Relaxed structures from a DFT study of SiH3 adsorbed on Mo(110) precovered with 3.6 Br per nm²

They can include metastable forms and reference structures, such as a clean host or a free molecule. Learned potentials proposed many of the starting structures, and made any amorphous part.

A slab (Br4H3Mo64Si), relaxed in rev-vdW-DF2 with the first 32 atoms held:
72
Lattice="10.9074 0 0 -3.6358 10.2836 0 0 0 22.5" pbc="T T F"
Mo 0 0 6
Mo 2.727 0 6
Mo 5.454 0 6
Mo 8.181 0 6
Mo -0.909 2.571 6
Mo 1.818 2.571 6
Mo 4.545 2.571 6
Mo 7.272 2.571 6
Mo -1.818 5.142 6
Mo 0.909 5.142 6
Mo 3.636 5.142 6
Mo 6.363 5.142 6
Mo -2.727 7.713 6
Mo 0 7.713 6
Mo 2.727 7.713 6
Mo 5.454 7.713 6
Mo 0.909 1.285 8.226
Mo 3.636 1.285 8.226
Mo 6.363 1.285 8.226
Mo 9.089 1.285 8.226
Mo 0 3.856 8.226
Mo 2.727 3.856 8.226
Mo 5.454 3.856 8.226
Mo 8.181 3.856 8.226
Mo -0.909 6.427 8.226
Mo 1.818 6.427 8.226
Mo 4.545 6.427 8.226
Mo 7.272 6.427 8.226
Mo -1.818 8.998 8.226
Mo 0.909 8.998 8.226
Mo 3.636 8.998 8.226
Mo 6.363 8.998 8.226
Mo 7.26 2.55 10.437
Mo -0.91 2.592 10.444
Mo -1.82 5.163 10.438
Mo 6.37 5.154 10.445
Mo -2.726 7.709 10.449
Mo 0.015 7.73 10.442
Mo 2.729 7.705 10.446
Mo -0.002 0.004 10.482
Mo 2.712 0.001 10.469
Mo 5.441 0.001 10.474
Mo 8.183 0.005 10.47
Mo 1.821 2.55 10.471
Mo 4.548 2.573 10.464
Mo 0.914 5.14 10.479
Mo 3.645 5.141 10.468
Mo 5.472 7.72 10.462
Mo 6.362 1.251 12.614
Mo 9.082 1.276 12.641
Mo 0.834 1.367 12.627
Mo 0.016 3.847 12.648
Mo 5.455 3.818 12.612
Mo 8.17 3.813 12.602
Mo 2.72 3.875 12.61
Mo 4.585 6.354 12.626
Mo -0.911 6.471 12.642
Mo 6.417 8.943 12.628
Mo -1.804 8.985 12.633
Mo 0.965 8.956 12.597
Mo 3.605 9.026 12.614
Mo 3.628 1.297 12.71
Mo 7.225 6.444 12.674
Mo 1.791 6.482 12.671
H 0.375 5.602 13.723
H 8.399 3.628 14.421
Si 8.719 5.309 14.492
Br 2.017 0.348 14.739
Br 5.096 9.851 14.733
Br 5.241 2.207 14.781
Br 3.143 5.554 14.75
H 8.945 5.285 15.973

A slab (Br4H3Mo64Si), relaxed in rev-vdW-DF2 with the first 32 atoms held:
72
Lattice="10.9074 0 0 -3.6358 10.2836 0 0 0 22.5" pbc="T T F"
Mo 0 0 6
Mo 2.727 0 6
Mo 5.454 0 6
Mo 8.181 0 6
Mo -0.909 2.571 6
Mo 1.818 2.571 6
Mo 4.545 2.571 6
Mo 7.272 2.571 6
Mo -1.818 5.142 6
Mo 0.909 5.142 6
Mo 3.636 5.142 6
Mo 6.363 5.142 6
Mo -2.727 7.713 6
Mo 0 7.713 6
Mo 2.727 7.713 6
Mo 5.454 7.713 6
Mo 0.909 1.285 8.226
Mo 3.636 1.285 8.226
Mo 6.363 1.285 8.226
Mo 9.089 1.285 8.226
Mo 0 3.856 8.226
Mo 2.727 3.856 8.226
Mo 5.454 3.856 8.226
Mo 8.181 3.856 8.226
Mo -0.909 6.427 8.226
Mo 1.818 6.427 8.226
Mo 4.545 6.427 8.226
Mo 7.272 6.427 8.226
Mo -1.818 8.998 8.226
Mo 0.909 8.998 8.226
Mo 3.636 8.998 8.226
Mo 6.363 8.998 8.226
Mo 1.806 2.551 10.45
Mo 0.924 5.126 10.443
Mo 3.617 5.154 10.442
Mo -0.006 7.702 10.448
Mo 2.743 0.002 10.451
Mo 4.539 2.582 10.475
Mo 7.273 2.583 10.466
Mo 9.996 2.566 10.471
Mo 6.349 5.131 10.457
Mo 9.087 5.138 10.471
Mo -2.726 7.711 10.465
Mo 2.736 7.724 10.48
Mo 5.476 7.727 10.45
Mo 1.815 10.282 10.477
Mo 4.537 10.28 10.462
Mo 7.256 10.268 10.454
Mo 0.943 1.296 12.581
Mo 3.665 1.273 12.641
Mo 6.306 1.326 12.62
Mo 9.175 1.288 12.638
Mo 5.47 3.829 12.634
Mo -0.06 3.888 12.616
Mo -0.891 6.404 12.616
Mo 4.573 6.434 12.623
Mo 7.341 6.413 12.642
Mo 1.735 6.455 12.645
Mo -1.769 8.954 12.613
Mo 3.711 8.967 12.632
Mo 6.292 9.082 12.638
Mo 2.697 3.84 12.674
Mo 8.083 3.921 12.661
Mo 0.855 9.032 12.662
Si 3.175 5.509 14.505
H 1.842 6.601 14.497
H 4.443 6.601 14.48
Br 2.335 2.072 14.747
Br 9.379 2.984 14.749
Br 7.627 8.155 14.721
Br 2.395 9.892 14.727
H 3.18 5.269 15.982

A slab (Br4H3Mo64Si), relaxed in rev-vdW-DF2 with the first 32 atoms held:
72
Lattice="10.9074 0 0 -3.6358 10.2836 0 0 0 22.5" pbc="T T F"
Mo 0 0 6
Mo 2.727 0 6
Mo 5.454 0 6
Mo 8.181 0 6
Mo -0.909 2.571 6
Mo 1.818 2.571 6
Mo 4.545 2.571 6
Mo 7.272 2.571 6
Mo -1.818 5.142 6
Mo 0.909 5.142 6
Mo 3.636 5.142 6
Mo 6.363 5.142 6
Mo -2.727 7.713 6
Mo 0 7.713 6
Mo 2.727 7.713 6
Mo 5.454 7.713 6
Mo 0.909 1.285 8.226
Mo 3.636 1.285 8.226
Mo 6.363 1.285 8.226
Mo 9.089 1.285 8.226
Mo 0 3.856 8.226
Mo 2.727 3.856 8.226
Mo 5.454 3.856 8.226
Mo 8.181 3.856 8.226
Mo -0.909 6.427 8.226
Mo 1.818 6.427 8.226
Mo 4.545 6.427 8.226
Mo 7.272 6.427 8.226
Mo -1.818 8.998 8.226
Mo 0.909 8.998 8.226
Mo 3.636 8.998 8.226
Mo 6.363 8.998 8.226
Mo -0.001 0.005 10.425
Mo 8.203 0.008 10.444
Mo 7.25 2.555 10.44
Mo 3.641 5.142 10.416
Mo 0.024 7.726 10.441
Mo -0.931 10.276 10.443
Mo -0.907 2.572 10.475
Mo 1.815 2.566 10.471
Mo 4.529 2.571 10.474
Mo 0.915 5.124 10.465
Mo -1.815 5.163 10.453
Mo 6.367 5.153 10.465
Mo 2.747 7.71 10.469
Mo 5.463 7.715 10.471
Mo 8.171 7.726 10.48
Mo 1.819 10.282 10.484
Mo 6.44 1.23 12.611
Mo 9.107 1.249 12.605
Mo 0.939 1.313 12.61
Mo 8.148 3.793 12.603
Mo 2.696 3.884 12.618
Mo 5.362 3.851 12.634
Mo 1.92 6.437 12.631
Mo 4.629 6.361 12.631
Mo -0.918 6.459 12.613
Mo -1.824 9.011 12.598
Mo 0.808 9.043 12.627
Mo 3.592 9.011 12.636
Mo 6.314 9.001 12.621
Mo 3.68 1.251 12.658
Mo -0.043 3.905 12.714
Mo 7.326 6.412 12.753
H 0.455 5.663 13.67
H 8.315 3.524 14.412
Si 8.875 5.174 14.481
Br 5.171 2.144 14.741
Br 2.123 8.161 14.733
Br 1.328 2.904 14.772
Br 5.912 7.412 14.774
H 9.056 5.158 15.969

A slab (Br4H3Mo64Si), relaxed in rev-vdW-DF2 with the first 32 atoms held:
72
Lattice="10.9074 0 0 -3.6358 10.2836 0 0 0 22.5" pbc="T T F"
Mo 0 0 6
Mo 2.727 0 6
Mo 5.454 0 6
Mo 8.181 0 6
Mo -0.909 2.571 6
Mo 1.818 2.571 6
Mo 4.545 2.571 6
Mo 7.272 2.571 6
Mo -1.818 5.142 6
Mo 0.909 5.142 6
Mo 3.636 5.142 6
Mo 6.363 5.142 6
Mo -2.727 7.713 6
Mo 0 7.713 6
Mo 2.727 7.713 6
Mo 5.454 7.713 6
Mo 0.909 1.285 8.226
Mo 3.636 1.285 8.226
Mo 6.363 1.285 8.226
Mo 9.089 1.285 8.226
Mo 0 3.856 8.226
Mo 2.727 3.856 8.226
Mo 5.454 3.856 8.226
Mo 8.181 3.856 8.226
Mo -0.909 6.427 8.226
Mo 1.818 6.427 8.226
Mo 4.545 6.427 8.226
Mo 7.272 6.427 8.226
Mo -1.818 8.998 8.226
Mo 0.909 8.998 8.226
Mo 3.636 8.998 8.226
Mo 6.363 8.998 8.226
Mo 0 0 10.422
Mo 8.202 0.009 10.446
Mo 7.252 2.559 10.45
Mo -1.819 5.143 10.416
Mo 3.636 5.142 10.41
Mo 0.019 7.725 10.45
Mo -0.931 10.275 10.446
Mo 5.454 0 10.488
Mo -0.904 2.568 10.478
Mo 1.813 2.568 10.473
Mo 4.531 2.574 10.479
Mo 0.906 5.131 10.467
Mo 6.366 5.152 10.467
Mo 2.741 7.709 10.48
Mo 5.459 7.715 10.473
Mo 8.176 7.716 10.478
Mo 6.444 1.24 12.622
Mo 9.107 1.241 12.598
Mo 0.946 1.296 12.62
Mo 8.164 3.816 12.631
Mo 2.663 3.916 12.63
Mo 5.354 3.858 12.63
Mo 1.916 6.425 12.631
Mo 4.61 6.367 12.63
Mo -0.895 6.469 12.632
Mo -1.835 9.044 12.598
Mo 0.826 9.043 12.622
Mo 6.325 8.987 12.62
Mo 3.681 1.25 12.651
Mo -0.052 3.899 12.687
Mo 7.322 6.387 12.69
Mo 3.591 9.034 12.65
H 8.173 3.594 14.427
H -0.912 6.692 14.43
Si 9.088 5.143 14.491
Br 5.154 2.161 14.736
Br 2.118 8.123 14.735
Br 1.308 2.917 14.754
Br 5.961 7.369 14.757
H -1.811 5.135 15.982

A slab (Br4H3Mo64Si), relaxed in rev-vdW-DF2 with the first 32 atoms held:
72
Lattice="10.9074 0 0 -3.6358 10.2836 0 0 0 22.5" pbc="T T F"
Mo 0 0 6
Mo 2.727 0 6
Mo 5.454 0 6
Mo 8.181 0 6
Mo -0.909 2.571 6
Mo 1.818 2.571 6
Mo 4.545 2.571 6
Mo 7.272 2.571 6
Mo -1.818 5.142 6
Mo 0.909 5.142 6
Mo 3.636 5.142 6
Mo 6.363 5.142 6
Mo -2.727 7.713 6
Mo 0 7.713 6
Mo 2.727 7.713 6
Mo 5.454 7.713 6
Mo 0.909 1.285 8.226
Mo 3.636 1.285 8.226
Mo 6.363 1.285 8.226
Mo 9.089 1.285 8.226
Mo 0 3.856 8.226
Mo 2.727 3.856 8.226
Mo 5.454 3.856 8.226
Mo 8.181 3.856 8.226
Mo -0.909 6.427 8.226
Mo 1.818 6.427 8.226
Mo 4.545 6.427 8.226
Mo 7.272 6.427 8.226
Mo -1.818 8.998 8.226
Mo 0.909 8.998 8.226
Mo 3.636 8.998 8.226
Mo 6.363 8.998 8.226
Mo 2.728 0.012 10.445
Mo 8.2 0.013 10.434
Mo 4.572 2.592 10.435
Mo -1.801 5.147 10.448
Mo 3.614 5.135 10.449
Mo 8.169 7.694 10.443
Mo 0.012 -0.001 10.461
Mo -0.904 2.555 10.454
Mo 1.828 2.58 10.454
Mo 7.274 2.575 10.463
Mo 0.908 5.136 10.469
Mo 6.364 5.15 10.476
Mo 0.006 7.705 10.494
Mo 2.733 7.714 10.483
Mo 5.441 7.716 10.476
Mo 1.819 10.265 10.457
Mo 9.139 1.226 12.621
Mo 3.646 1.29 12.589
Mo 6.409 1.272 12.602
Mo 0.009 3.845 12.621
Mo 2.763 3.827 12.622
Mo 8.175 3.832 12.605
Mo 5.378 3.889 12.621
Mo -0.977 6.444 12.645
Mo 7.352 6.377 12.624
Mo -1.795 8.957 12.63
Mo 6.28 9.004 12.62
Mo 3.599 9.051 12.628
Mo 0.849 1.338 12.699
Mo 1.889 6.399 12.685
Mo 4.577 6.396 12.65
Mo 0.852 9.064 12.671
Si 2.371 0.325 14.513
H 0.841 1.137 14.543
H -1.879 9.039 14.484
Br 6.729 2.942 14.71
Br 6.066 7.291 14.734
Br 0.221 5.4 14.752
Br 2.259 8.278 14.768
H 2.563 0.338 15.998
